Relaxed crystal structures

HoGaO3 (P63cm), relaxed in r2SCAN:
{"group": "P6_3cm", "cell": {"a": 6.016, "c": 11.597}, "sites": [["Ho", "2a", 0, 0, 0], ["Ho", "4b", "1/3", "2/3", 0.0425], ["Ga", "6c", 0.3342, 0, 0.2751], ["O", "2a", 0, 0, 0.2975], ["O", "4b", "1/3", "2/3", 0.256], ["O", "6c", 0.3057, 0, 0.1127], ["O", "6c", 0.3604, 0, 0.4364]]}

HoGaO3 (P63cm), relaxed in r2SCANh:
{"group": "P6_3cm", "cell": {"a": 6.001, "c": 11.571}, "sites": [["Ho", "2a", 0, 0, 0], ["Ho", "4b", "1/3", "2/3", 0.0424], ["Ga", "6c", 0.3342, 0, 0.275], ["O", "2a", 0, 0, 0.2972], ["O", "4b", "1/3", "2/3", 0.2563], ["O", "6c", 0.3057, 0, 0.1127], ["O", "6c", 0.3604, 0, 0.4363]]}

HoGaO3 (Ia-3), relaxed in r2SCAN:
{"group": "Ia-3", "cell": {"a": 12.454}, "sites": [["Ho", "24d", 0.1285, 0, 0.25], ["Ho", "8a", 0, 0, 0], ["Ga", "8b", 0.25, 0.25, 0.25], ["Ga", "24d", 0.3724, 0, 0.25], ["O", "48e", 0.9721, 0.0646, 0.1615], ["O", "48e", 0.8047, 0.2229, 0.1006]]}
